Relaxed surfaces of RbBa4Nb13O22 (I4mm)

Miller indices refer to the conventional cell with roughly a = 4.2 Å, c = 63.1 Å. A slab's termination, or an adsorbate's site, needn't be the most stable one. Unless it was free, the lattice is the bulk crystal's, which may come from another functional.

A (001) slab (4 Ba, 13 Nb, 22 O and 1 Rb atoms), relaxed in r2SCAN with the first 25 atoms held:
40
Lattice="4.1756 0 0 0 4.1756 0 0 0 44.6901" pbc="T T F"
Nb 0 0 14.062
O 2.088 0 14.159
O 0 2.088 14.159
Ba 2.088 2.088 16.144
O 0 0 16.163
O 2.088 0 18.175
O 0 2.088 18.175
Nb 0 0 18.261
Nb 2.088 0 20.262
Nb 0 2.088 20.262
O 2.088 2.088 20.345
Nb 0 0 22.408
O 2.088 0 22.407
O 0 2.088 22.407
Nb 2.088 0 24.543
Nb 0 2.088 24.543
O 2.088 2.088 24.469
Nb 0 0 26.514
O 2.088 0 26.636
O 0 2.088 26.636
Ba 2.088 2.088 28.615
O 0 0 28.679
Nb 0 0 30.645
O 2.088 0 30.635
O 0 2.088 30.635
O 0 0 7.939
Ba 2.088 2.088 8.067
O 2.088 0 9.915
O 0 2.088 9.915
Nb 0 0 9.989
Nb 2.088 0 12.048
Nb 0 2.088 12.048
O 2.088 2.088 12.031
O 0 0 32.606
Ba 2.088 2.088 32.733
O 2.088 0 34.616
O 0 2.088 34.616
Nb 0 0 34.819
O 0 0 36.624
Rb 2.088 2.088 36.853

A (101) slab (12 Ba, 39 Nb, 66 O and 3 Rb atoms), relaxed in r2SCAN with the first 43 atoms held:
120
Lattice="4.1756 0 0 -2.0878 31.5989 0 0 0 28.258" pbc="T T F"
Ba 2.088 9.892 11.851
O 0 11.765 11.975
Rb 2.088 13.9 12.116
O 2.088 16.633 12.297
O 0 18.597 12.427
Nb 2.088 18.671 12.432
Nb 0 20.72 12.568
Nb 2.088 22.732 12.701
O 0 22.829 12.708
O 2.088 24.828 12.84
O 0 26.836 12.973
Nb 2.088 26.922 12.979
Nb 0 28.919 13.111
O 0 31.059 13.253
Nb 2.088 31.06 13.253
Nb 2.088 1.591 13.394
Nb 0 3.558 13.524
O 2.088 3.679 13.532
O 0 5.718 13.667
Nb 0 7.68 13.797
O 2.088 7.67 13.796
O 0 9.644 13.927
O 2.088 11.627 14.058
Nb 0 11.827 14.072
O 0 13.654 14.193
Ba 0 16.547 14.384
O 2.088 18.459 14.511
O 0 20.573 14.651
Nb 2.088 20.582 14.651
O 2.088 22.691 14.791
Ba 0 24.671 14.922
O 2.088 26.698 15.056
Nb 2.088 28.781 15.194
O 0 28.863 15.2
O 2.088 30.921 15.336
O 2.088 1.379 15.472
Nb 0 1.453 15.477
O 0 3.541 15.615
Ba 2.088 5.516 15.746
O 0 7.532 15.879
Ba 2.088 9.616 16.017
O 0 11.489 16.142
Rb 2.088 13.624 16.283
Rb 2.088 14.259 7.849
O 0 18.917 8.119
Nb 2.088 18.897 8.357
Nb 0 21.006 8.424
O 0 23.098 8.35
O 2.088 16.915 8.468
Nb 2.088 23.062 8.586
O 0 27.179 8.633
O 0 31.357 8.657
O 2.088 25.116 8.768
Nb 2.088 27.177 8.859
Nb 0 29.23 8.963
O 2.088 3.892 9.121
Nb 2.088 31.341 9.083
Nb 2.088 1.827 9.23
Nb 0 3.805 9.358
O 0 13.689 9.527
O 0 6.008 9.557
O 0 9.927 9.672
Nb 0 7.897 9.829
O 2.088 7.943 9.796
O 2.088 11.85 9.971
Nb 0 11.893 10.054
Ba 0 16.8 10.175
O 2.088 18.797 10.331
O 0 20.873 10.436
Nb 2.088 20.895 10.385
O 2.088 22.994 10.578
Ba 0 24.969 10.709
O 2.088 26.98 10.842
Nb 2.088 29.073 10.918
O 0 29.159 10.993
O 2.088 31.208 11.105
Nb 0 1.74 11.179
O 2.088 1.642 11.26
O 0 3.829 11.389
Ba 2.088 5.72 11.518
O 0 7.84 11.74
O 2.088 16.354 16.575
O 0 18.336 16.56
Nb 2.088 18.444 16.662
Nb 0 20.45 16.812
Nb 2.088 22.442 16.946
O 0 22.564 16.857
O 2.088 24.554 17.114
O 0 26.566 17.125
Nb 2.088 26.676 17.213
Nb 0 28.653 17.371
O 0 30.787 17.382
Nb 2.088 30.779 17.536
Nb 2.088 1.292 17.653
Nb 0 3.243 17.72
O 2.088 3.397 17.676
O 0 5.408 17.82
Nb 0 7.409 18.007
O 2.088 7.371 17.962
O 0 9.329 17.989
O 2.088 11.406 18.126
Nb 0 11.713 18.228
O 0 13.529 18.272
Ba 0 16.357 18.37
O 2.088 18.197 18.662
Nb 2.088 20.323 18.745
O 0 20.297 18.863
O 2.088 22.415 18.947
Ba 0 24.421 18.959
O 2.088 26.465 19.222
Nb 2.088 28.514 19.29
O 0 28.533 19.406
O 2.088 30.65 19.539
Nb 0 1.164 19.573
O 2.088 1.172 19.694
O 0 3.258 19.755
Ba 2.088 5.117 19.756
O 0 7.243 19.903
Ba 2.088 9.528 19.97
O 0 11.099 19.994

A (101) slab (12 Ba, 39 Nb, 66 O and 3 Rb atoms), relaxed in r2SCAN with the first 44 atoms held:
120
Lattice="4.1756 0 0 -2.0878 31.5989 0 0 0 28.2613" pbc="T T F"
Ba 2.088 5.792 11.845
O 0 7.808 11.978
Ba 2.088 9.892 12.116
O 0 11.765 12.24
Rb 2.088 13.9 12.382
O 2.088 16.633 12.563
O 0 18.597 12.693
Nb 2.088 18.671 12.698
Nb 0 20.72 12.833
Nb 2.088 22.732 12.967
O 0 22.829 12.973
O 2.088 24.828 13.105
O 0 26.836 13.238
Nb 2.088 26.922 13.244
Nb 0 28.919 13.376
O 0 31.059 13.518
Nb 2.088 31.06 13.518
Nb 2.088 1.591 13.659
Nb 0 3.558 13.789
O 2.088 3.679 13.797
O 0 5.718 13.932
Nb 0 7.68 14.062
O 2.088 7.67 14.062
O 0 9.644 14.192
O 2.088 11.627 14.324
Nb 0 11.827 14.337
O 0 13.654 14.458
Ba 0 16.547 14.649
O 2.088 18.459 14.776
O 0 20.573 14.916
Nb 2.088 20.582 14.917
O 2.088 22.691 15.056
Ba 0 24.671 15.187
O 2.088 26.698 15.322
Nb 2.088 28.781 15.46
O 0 28.863 15.465
O 2.088 30.921 15.601
O 2.088 1.379 15.737
Nb 0 1.453 15.742
O 0 3.541 15.881
Ba 2.088 5.516 16.011
O 0 7.532 16.145
Ba 2.088 9.616 16.283
O 0 11.489 16.407
Rb 2.088 14.226 8.124
Ba 2.088 10.201 8.238
O 0 11.952 8.286
O 0 18.942 8.355
Nb 2.088 18.883 8.621
O 0 23.109 8.622
O 2.088 16.932 8.716
Nb 0 21.018 8.69
Nb 2.088 23.064 8.853
O 0 27.174 8.901
O 0 31.344 8.917
O 2.088 25.118 9.03
Nb 2.088 27.176 9.123
Nb 0 29.224 9.23
Nb 2.088 31.331 9.343
O 2.088 3.866 9.384
Nb 2.088 1.806 9.501
Nb 0 3.778 9.63
O 0 5.938 9.815
O 2.088 7.956 9.92
Nb 0 7.816 10.016
O 0 9.877 10.011
O 2.088 11.928 10.209
Nb 0 12.134 10.195
O 0 13.978 10.282
Ba 0 16.772 10.495
O 2.088 18.797 10.595
O 0 20.872 10.701
Nb 2.088 20.895 10.65
O 2.088 22.995 10.845
Ba 0 24.969 10.973
O 2.088 26.977 11.107
Nb 2.088 29.068 11.185
O 0 29.154 11.258
O 2.088 31.2 11.369
O 2.088 1.63 11.529
Nb 0 1.731 11.454
O 0 3.82 11.654
Rb 2.088 13.642 16.58
O 0 18.329 16.833
O 2.088 16.342 16.868
Nb 2.088 18.445 16.932
Nb 0 20.447 17.079
O 0 22.562 17.124
Nb 2.088 22.442 17.213
O 2.088 24.553 17.383
O 0 26.566 17.39
Nb 2.088 26.677 17.482
Nb 0 28.655 17.637
O 0 30.786 17.645
Nb 2.088 30.775 17.802
Nb 2.088 1.3 17.917
O 2.088 3.397 17.935
Nb 0 3.277 17.993
O 0 5.412 18.017
O 2.088 7.346 18.175
O 0 9.406 18.328
Nb 0 11.516 18.304
Nb 0 7.456 18.365
O 2.088 11.362 18.385
O 0 13.305 18.655
Ba 0 16.374 18.652
O 2.088 18.193 18.935
Nb 2.088 20.324 19.013
O 0 20.294 19.13
O 2.088 22.411 19.214
Ba 0 24.427 19.23
O 2.088 26.466 19.487
Nb 2.088 28.524 19.557
O 0 28.534 19.67
Nb 0 1.185 19.833
O 2.088 30.649 19.8
O 2.088 1.169 19.95
O 0 3.248 20.009
Ba 2.088 5.239 20.04
O 0 7.006 20.128

A (100) slab (20 Ba, 65 Nb, 110 O and 5 Rb atoms), relaxed in r2SCAN:
200
Lattice="4.1756 0 0 0 63.0597 0 0 0 24.2511" pbc="T T F"
O 2.088 0.066 7.537
O 2.088 4.214 7.742
O 2.088 50.708 7.825
O 2.088 54.883 7.754
O 2.088 58.97 7.79
O 0 14.142 7.888
O 0 21.152 7.901
O 0 29.346 7.92
O 2.088 31.457 7.929
O 0 33.571 7.915
Rb 0 45.934 7.936
Nb 0 0.069 7.965
Nb 2.088 2.161 7.978
Nb 0 4.153 7.98
O 0 6.323 8.007
O 0 10.22 7.963
O 2.088 19.052 7.959
Nb 2.088 21.178 8.011
O 2.088 23.258 7.959
O 2.088 27.279 7.955
Nb 2.088 29.318 8.025
Nb 2.088 33.559 8.026
O 2.088 35.656 7.971
Nb 2.088 52.808 7.991
Nb 0 54.869 8.013
O 0 56.926 8.045
Nb 0 58.98 8.02
Nb 2.088 61.03 7.991
O 2.088 8.261 8.13
O 2.088 12.187 8.087
Ba 0 17.228 8.126
Ba 0 25.263 8.07
Ba 0 37.495 8.1
O 2.088 39.715 8.096
Nb 0 50.679 8.078
Nb 0 8.264 8.159
Nb 0 12.346 8.169
Ba 0 41.77 8.21
O 2.088 43.536 8.191
O 0 48.73 8.296
Nb 0 2.198 9.949
O 2.088 17.082 9.908
O 2.088 25.251 9.943
O 0 0.077 9.994
O 2.088 2.093 10.012
O 0 4.295 9.991
Ba 2.088 6.19 9.976
Rb 2.088 14.376 10.019
Nb 2.088 19.181 9.982
Nb 0 21.174 9.968
Nb 2.088 23.161 9.973
O 0 23.278 10.05
Nb 2.088 27.361 9.993
Nb 0 29.33 9.969
Nb 2.088 31.447 9.951
Nb 0 33.554 9.972
Nb 2.088 35.497 10.012
O 2.088 37.674 10.011
Nb 2.088 39.663 10.036
O 2.088 45.785 10.005
O 0 50.74 10.042
Nb 0 52.842 9.968
O 2.088 52.823 10.01
O 0 54.951 10.002
Ba 2.088 56.919 10.007
O 0 58.911 10.006
Nb 0 61.008 9.968
O 2.088 61.096 10.018
O 0 8.269 10.077
Ba 2.088 10.311 10.059
O 0 12.243 10.07
O 0 19.05 10.066
O 0 27.233 10.051
O 0 31.447 10.075
O 0 35.661 10.063
O 0 39.664 10.055
O 0 43.734 10.083
Nb 2.088 43.931 10.059
Ba 2.088 48.696 10.068
O 2.088 41.65 10.171
Nb 0 0.07 12.126
O 2.088 0.067 12.126
Nb 2.088 2.187 12.126
Nb 0 4.15 12.126
O 2.088 4.275 12.126
O 0 6.288 12.126
Nb 0 8.249 12.126
O 2.088 8.247 12.126
O 0 10.251 12.126
O 2.088 12.235 12.126
Nb 0 12.434 12.126
O 0 14.279 12.126
Ba 0 17.199 12.126
O 2.088 19.043 12.126
O 0 21.163 12.126
Nb 2.088 21.178 12.126
O 2.088 23.265 12.126
Ba 0 25.25 12.126
O 2.088 27.233 12.126
Nb 2.088 29.321 12.126
O 0 29.387 12.126
O 2.088 31.44 12.126
O 0 33.501 12.126
Nb 2.088 33.539 12.126
O 2.088 35.638 12.126
Ba 0 37.581 12.126
O 2.088 39.579 12.126
Ba 0 41.78 12.126
O 2.088 43.721 12.126
Rb 0 45.929 12.126
O 0 48.728 12.126
O 2.088 50.712 12.126
Nb 0 50.788 12.126
Nb 2.088 52.832 12.126
Nb 0 54.827 12.126
O 2.088 54.935 12.126
O 0 56.926 12.126
O 2.088 58.911 12.126
Nb 0 59.012 12.126
Nb 2.088 61.006 12.126
O 2.088 41.65 14.081
O 2.088 2.093 14.239
O 0 8.269 14.174
Ba 2.088 10.311 14.192
O 0 12.243 14.181
Rb 2.088 14.376 14.232
O 0 19.05 14.186
O 0 23.278 14.201
O 0 27.233 14.2
O 0 31.447 14.176
Nb 2.088 35.497 14.239
O 0 35.661 14.188
O 2.088 37.674 14.24
O 0 39.664 14.196
Nb 2.088 39.663 14.215
O 0 43.734 14.168
Nb 2.088 43.931 14.192
O 2.088 45.785 14.246
Ba 2.088 48.696 14.183
O 0 50.74 14.209
O 2.088 52.823 14.241
O 0 54.951 14.249
Ba 2.088 56.919 14.244
O 0 58.911 14.245
O 2.088 61.096 14.233
O 0 0.077 14.257
Nb 0 2.198 14.303
O 0 4.295 14.26
Ba 2.088 6.19 14.275
O 2.088 17.082 14.343
Nb 2.088 19.181 14.269
Nb 0 21.174 14.284
Nb 2.088 23.161 14.278
O 2.088 25.251 14.308
Nb 2.088 27.361 14.258
Nb 0 29.33 14.282
Nb 2.088 31.447 14.301
Nb 0 33.554 14.28
Nb 0 52.842 14.283
Nb 0 61.008 14.283
Ba 0 41.77 16.041
O 0 48.73 15.955
Nb 0 8.264 16.092
O 2.088 8.261 16.121
Nb 0 12.346 16.082
Ba 0 17.228 16.125
O 2.088 43.536 16.06
O 0 6.323 16.244
O 2.088 12.187 16.164
Nb 2.088 21.178 16.24
Ba 0 25.263 16.182
Nb 2.088 29.318 16.226
Nb 2.088 33.559 16.225
Ba 0 37.495 16.151
O 2.088 39.715 16.155
Nb 0 50.679 16.173
Nb 0 54.869 16.238
O 0 56.926 16.206
Nb 0 58.98 16.231
Nb 0 0.069 16.286
Nb 2.088 2.161 16.273
Nb 0 4.153 16.272
O 0 10.22 16.288
O 2.088 19.052 16.292
O 2.088 23.258 16.292
O 2.088 27.279 16.296
O 0 29.346 16.331
O 2.088 31.457 16.322
O 0 33.571 16.336
O 2.088 35.656 16.28
Rb 0 45.934 16.316
Nb 2.088 52.808 16.26
Nb 2.088 61.03 16.26
O 0 14.142 16.363
O 0 21.152 16.35
O 2.088 50.708 16.426
O 2.088 4.214 16.51
O 2.088 54.883 16.497
O 2.088 58.97 16.461
O 2.088 0.066 16.714

A (102) slab (20 Ba, 65 Nb, 110 O and 5 Rb atoms), relaxed in r2SCAN with the first 88 atoms held:
200
Lattice="4.1756 0 0 0 63.6103 0 0 0 28.116" pbc="T T F"
Nb 0 29.416 11.808
Nb 0 61.221 11.808
O 2.088 61.304 11.819
O 0 14.113 11.887
Rb 0 46.026 11.901
O 0 31.543 12.089
Nb 2.088 31.544 12.09
O 0 63.348 12.089
Ba 0 16.987 12.268
O 0 48.742 12.261
O 2.088 1.781 12.36
Nb 0 1.855 12.37
Nb 0 33.66 12.37
O 2.088 18.888 12.519
O 2.088 50.693 12.519
Nb 0 50.766 12.529
O 0 3.93 12.645
Nb 2.088 35.614 12.629
O 0 35.735 12.645
O 0 20.987 12.798
Nb 2.088 20.997 12.799
Nb 2.088 52.802 12.799
Ba 2.088 5.891 12.904
O 2.088 37.76 12.913
O 2.088 23.092 13.076
Nb 0 54.801 13.063
O 2.088 54.897 13.076
O 0 7.894 13.17
O 0 39.699 13.17
Nb 2.088 39.71 13.171
Ba 0 25.06 13.337
O 0 56.883 13.339
Ba 2.088 9.965 13.444
O 2.088 41.66 13.429
O 2.088 27.073 13.603
O 2.088 58.878 13.603
Nb 0 58.964 13.615
O 0 11.826 13.69
O 0 43.631 13.69
Nb 2.088 43.83 13.717
Nb 2.088 29.142 13.877
O 0 29.225 13.888
Nb 2.088 60.947 13.877
Rb 2.088 13.946 13.971
O 2.088 45.645 13.957
O 2.088 31.269 14.159
Nb 0 63.075 14.159
O 2.088 63.074 14.159
O 2.088 16.663 14.331
Ba 2.088 48.519 14.338
Nb 2.088 1.581 14.439
O 0 33.312 14.43
Nb 2.088 33.386 14.439
O 0 18.614 14.589
Nb 2.088 18.687 14.599
O 0 50.419 14.589
Nb 0 3.535 14.698
O 2.088 3.655 14.714
O 2.088 35.461 14.714
Nb 0 20.723 14.869
Nb 0 52.528 14.869
O 2.088 52.518 14.867
O 0 5.681 14.982
Ba 0 37.422 14.974
Nb 2.088 22.722 15.133
O 0 22.818 15.146
O 0 54.623 15.146
Nb 0 7.63 15.241
O 2.088 7.62 15.239
O 2.088 39.425 15.239
O 2.088 24.804 15.409
Ba 2.088 56.591 15.407
O 0 9.581 15.499
Ba 0 41.496 15.514
O 0 26.799 15.673
Nb 2.088 26.885 15.685
O 0 58.604 15.673
O 2.088 11.552 15.76
Nb 0 11.751 15.786
O 2.088 43.357 15.76
Nb 0 28.868 15.947
Nb 0 60.673 15.947
O 0 13.565 16.027
Rb 0 45.477 16.041
O 2.088 60.756 15.958
O 0 30.995 16.229
Nb 2.088 30.996 16.229
O 0 62.8 16.229
O 0 0.524 7.948
O 2.088 2.546 8.2
Ba 0 17.954 8.204
O 2.088 51.363 8.24
Nb 0 2.513 8.309
O 2.088 19.522 8.406
O 0 49.388 8.506
Nb 0 51.321 8.473
O 0 4.604 8.567
O 0 21.568 8.615
Nb 2.088 21.627 8.747
Nb 2.088 53.412 8.708
O 2.088 55.49 8.756
Ba 2.088 6.27 8.864
O 2.088 23.68 8.947
Nb 0 55.434 8.999
O 0 8.45 9.187
Ba 0 25.65 9.336
O 0 57.445 9.294
O 2.088 59.486 9.325
Ba 2.088 10.48 9.493
O 2.088 27.683 9.494
Nb 0 59.496 9.56
Rb 2.088 14.401 9.711
Nb 0 0.048 9.758
O 0 12.178 9.76
O 0 29.733 9.768
Nb 2.088 61.494 9.827
Nb 2.088 29.706 9.869
O 2.088 63.591 9.902
O 2.088 17.243 10.055
O 2.088 31.827 10.075
Ba 2.088 49.189 10.084
Nb 2.088 2.136 10.201
O 0 33.926 10.328
Nb 2.088 19.317 10.442
Nb 2.088 33.896 10.441
O 0 19.199 10.485
O 0 51.079 10.45
Nb 0 4.084 10.556
O 2.088 4.209 10.625
O 2.088 35.993 10.624
Nb 0 21.317 10.666
O 2.088 53.112 10.705
Nb 0 53.152 10.666
O 0 6.21 10.881
Nb 2.088 23.291 10.931
O 0 23.394 11.04
Ba 0 37.825 10.953
O 0 55.236 10.981
Nb 0 8.167 11.087
O 2.088 8.161 11.106
O 2.088 25.382 11.175
O 2.088 39.953 11.233
Ba 2.088 57.177 11.238
O 0 10.097 11.475
Nb 2.088 27.474 11.503
O 0 59.135 11.509
O 0 27.334 11.571
Ba 0 42.004 11.551
O 2.088 12.086 11.658
Nb 0 12.286 11.67
O 2.088 43.784 11.788
O 0 48.319 16.085
Ba 0 16.644 16.234
Nb 0 33.088 16.427
O 2.088 1.201 16.532
Nb 0 1.28 16.623
O 2.088 18.322 16.605
Nb 0 50.168 16.555
Nb 2.088 35.053 16.69
O 0 3.358 16.843
Nb 2.088 20.491 16.821
O 2.088 50.202 16.813
O 0 20.427 16.932
O 0 35.104 16.901
Nb 2.088 52.294 16.866
O 2.088 37.175 16.966
Ba 2.088 5.217 17.098
O 0 39.098 17.133
Nb 2.088 39.12 17.132
Nb 0 54.314 17.108
O 2.088 22.54 17.162
O 0 7.342 17.278
Ba 0 24.467 17.317
O 2.088 54.319 17.348
O 0 56.358 17.349
Ba 2.088 9.321 17.498
Nb 0 58.394 17.649
O 2.088 26.43 17.697
O 2.088 40.945 17.707
O 0 42.906 17.654
Nb 2.088 43.088 17.689
O 0 11.217 17.781
O 2.088 58.35 17.839
Nb 2.088 28.367 17.935
Nb 2.088 60.42 17.947
O 0 28.539 18.054
Nb 0 62.504 18.251
O 2.088 44.662 18.414
Nb 2.088 0.954 18.55
Rb 2.088 13.385 18.518
O 2.088 62.429 18.679
Nb 0 2.926 18.831
O 2.088 2.961 19.063
O 0 5.085 19.057
Nb 0 7.016 19.161
O 2.088 7.005 19.173
O 2.088 10.804 19.684
Nb 0 10.946 19.687
O 0 8.856 19.756
O 0 12.602 20.319

A (102) slab (20 Ba, 65 Nb, 110 O and 5 Rb atoms), relaxed in r2SCAN with the first 91 atoms held:
200
Lattice="4.1756 0 0 0 63.6103 0 0 0 28.6717" pbc="T T F"
O 0 26.251 12.089
Nb 2.088 26.336 12.101
O 0 58.056 12.089
O 2.088 11.004 12.176
Nb 0 11.202 12.203
O 2.088 42.809 12.176
O 0 13.017 12.443
Nb 0 28.32 12.363
Nb 0 60.125 12.363
O 2.088 60.207 12.374
Rb 0 44.929 12.457
O 0 30.447 12.645
Nb 2.088 30.447 12.645
O 0 62.252 12.645
Ba 0 15.891 12.823
O 0 47.645 12.817
O 2.088 0.685 12.916
Nb 0 0.759 12.925
Nb 0 32.564 12.925
O 2.088 17.791 13.075
O 2.088 49.596 13.075
Nb 0 49.67 13.085
O 0 2.833 13.2
Nb 2.088 34.518 13.184
O 0 34.638 13.2
O 0 19.891 13.353
Nb 2.088 19.901 13.354
Nb 2.088 51.706 13.354
Ba 2.088 4.795 13.46
O 2.088 36.664 13.468
O 2.088 21.995 13.632
Nb 0 53.704 13.619
O 2.088 53.801 13.632
O 0 6.798 13.725
O 0 38.603 13.725
Nb 2.088 38.613 13.727
Ba 0 23.963 13.892
O 0 55.787 13.895
Ba 2.088 8.868 13.999
O 2.088 40.564 13.985
O 0 10.73 14.246
O 2.088 25.977 14.159
O 0 42.535 14.246
O 2.088 57.782 14.159
Nb 0 57.867 14.17
Nb 2.088 42.733 14.272
Nb 2.088 28.046 14.433
O 0 28.128 14.444
Nb 2.088 59.851 14.433
Rb 2.088 12.85 14.527
O 2.088 44.548 14.513
O 2.088 30.172 14.715
Nb 0 61.979 14.715
O 2.088 61.978 14.715
O 2.088 15.566 14.886
Ba 2.088 47.422 14.893
Nb 2.088 0.484 14.995
O 0 32.216 14.985
Nb 2.088 32.29 14.995
O 0 17.517 15.145
O 0 49.322 15.145
Nb 2.088 17.59 15.155
Nb 0 2.439 15.254
O 2.088 2.559 15.27
O 2.088 34.364 15.27
Nb 0 19.626 15.424
Nb 0 51.432 15.424
O 2.088 51.422 15.423
O 0 4.585 15.538
Ba 0 36.326 15.53
Nb 2.088 21.625 15.689
O 0 21.721 15.702
O 0 53.526 15.702
Nb 0 6.534 15.796
O 2.088 6.524 15.795
O 2.088 38.329 15.795
O 2.088 23.708 15.965
Ba 2.088 55.494 15.962
O 0 8.485 16.055
Ba 0 40.4 16.069
O 0 25.702 16.229
Nb 2.088 25.788 16.24
O 0 57.508 16.229
O 2.088 10.455 16.316
Nb 0 10.654 16.342
O 2.088 42.261 16.316
Nb 0 27.772 16.503
Nb 0 59.577 16.503
O 2.088 59.659 16.514
O 0 12.469 16.582
Rb 0 44.381 16.596
O 0 58.856 8.057
O 2.088 60.843 8.226
Nb 0 60.87 8.324
O 0 62.916 8.473
O 2.088 1.371 8.75
Ba 0 16.855 8.759
O 2.088 50.244 8.79
Nb 0 1.35 8.875
O 2.088 18.421 8.954
Nb 0 50.203 9.031
O 0 3.422 9.097
O 0 48.271 9.068
O 0 20.47 9.168
Nb 2.088 20.522 9.299
Nb 2.088 52.289 9.268
O 2.088 54.36 9.272
Ba 2.088 5.181 9.434
O 2.088 22.583 9.51
Nb 0 54.292 9.554
O 0 7.334 9.734
Nb 0 58.308 9.823
Ba 0 24.555 9.892
O 0 56.309 9.867
Ba 2.088 9.38 10.04
O 2.088 26.566 10.073
O 2.088 58.361 10.065
Rb 2.088 13.314 10.244
Nb 2.088 60.438 10.211
O 0 11.089 10.298
O 0 28.619 10.331
Nb 2.088 28.583 10.441
Nb 0 62.541 10.493
O 2.088 16.141 10.612
O 2.088 30.72 10.636
Ba 2.088 48.059 10.644
O 2.088 62.558 10.624
Nb 2.088 1.058 10.764
O 0 32.823 10.883
O 0 18.1 11.04
Nb 2.088 18.22 10.995
Nb 2.088 32.796 10.995
O 0 49.966 11.006
Nb 0 2.974 11.102
O 2.088 3.126 11.167
Nb 0 20.217 11.219
O 2.088 34.888 11.18
Nb 0 52.04 11.222
O 2.088 51.997 11.263
O 0 5.103 11.414
Nb 2.088 22.184 11.489
Ba 0 36.757 11.514
O 0 54.121 11.532
Nb 0 7.07 11.643
O 0 22.294 11.598
O 2.088 7.059 11.657
O 2.088 24.27 11.767
O 2.088 38.835 11.794
Ba 2.088 56.158 11.793
O 0 8.999 12.016
Ba 0 41.015 12.054
O 0 47.224 16.647
Nb 2.088 29.907 16.719
Ba 0 15.525 16.769
O 0 61.691 16.831
Nb 0 31.968 16.985
O 2.088 0.103 17.092
O 0 29.826 17.134
Nb 0 49.07 17.113
Nb 0 0.182 17.187
O 2.088 17.218 17.174
Nb 2.088 33.947 17.253
O 0 2.258 17.401
Nb 2.088 19.344 17.369
O 2.088 49.108 17.365
Nb 2.088 51.201 17.423
O 0 19.337 17.497
O 0 33.983 17.457
O 2.088 36.066 17.525
Ba 2.088 4.116 17.658
O 2.088 21.44 17.736
O 0 37.993 17.69
Nb 2.088 38.02 17.689
Nb 0 53.222 17.663
O 0 6.246 17.834
Ba 0 23.114 17.897
O 2.088 53.227 17.897
O 0 55.263 17.906
Ba 2.088 8.224 18.056
O 0 41.809 18.22
Nb 2.088 42.002 18.241
Nb 0 57.305 18.21
O 0 10.12 18.337
O 2.088 39.845 18.25
O 2.088 57.25 18.393
Nb 2.088 59.32 18.506
Nb 0 61.41 18.836
O 2.088 43.594 18.929
Rb 2.088 12.289 19.072
Nb 2.088 63.466 19.112
O 2.088 61.327 19.25
Nb 0 1.824 19.391
O 2.088 1.86 19.624
O 0 3.99 19.614
Nb 0 5.92 19.717
O 2.088 5.911 19.729
O 2.088 9.709 20.242
Nb 0 9.85 20.244
O 0 7.76 20.314
O 0 11.506 20.874
